Relaxed surfaces of ThRu2B2 (Fddd)

Miller indices refer to the conventional cell with roughly a = 6.5 Å, b = 9.2 Å, c = 10.1 Å. A slab's termination, or an adsorbate's site, needn't be the most stable one. Unless it was free, the lattice is the bulk crystal's, which may come from another functional.

A (111) slab with H added as an adsorbate (B8HRu8Th4), relaxed in RPBE with the first 11 atoms held:
21
Lattice="5.6125 0 0 -1.93 5.7317 0 0 0 23.88" pbc="T T F"
Th 4.362 1.136 6.784
B 2.908 3.536 7.032
Ru 1.514 2.046 7.182
B 2.056 0.319 8.151
Ru -1.221 4.366 8.186
Ru 1.571 4.549 8.329
B 0.128 2.869 8.604
Ru 0.557 1.068 9.576
B 3.048 5.032 9.756
Th 3.35 2.163 10.175
Th 0.51 4.34 11.205
B 0.853 1.448 11.625
Ru 3.315 5.422 11.822
B 3.77 3.643 12.799
Ru 2.342 1.957 13.038
Ru -0.478 2.153 13.174
B 3.802 0.461 13.265
B 1.003 2.978 14.325
Ru 2.373 4.462 14.262
Th -0.42 5.421 14.627
H 2.72 5.116 15.803

A (111) slab with N added as an adsorbate (B8NRu8Th4), relaxed in RPBE with the first 11 atoms held:
21
Lattice="5.6125 0 0 -1.93 5.7317 0 0 0 23.88" pbc="T T F"
Th 4.362 1.136 6.784
B 2.908 3.536 7.032
Ru 1.514 2.046 7.182
B 2.056 0.319 8.151
Ru -1.221 4.366 8.186
Ru 1.571 4.549 8.329
B 0.128 2.869 8.604
Ru 0.557 1.068 9.576
B 3.048 5.032 9.756
Th 3.35 2.163 10.175
Th 0.51 4.34 11.205
B 0.836 1.455 11.627
Ru 3.325 5.41 11.774
B 3.712 3.611 12.781
Ru 2.273 1.929 13.067
Ru -0.548 2.1 13.131
B 3.716 0.427 13.221
Ru 2.37 4.453 14.167
B 0.829 2.847 14.508
Th -0.6 5.255 14.736
N 0.872 3.766 15.568
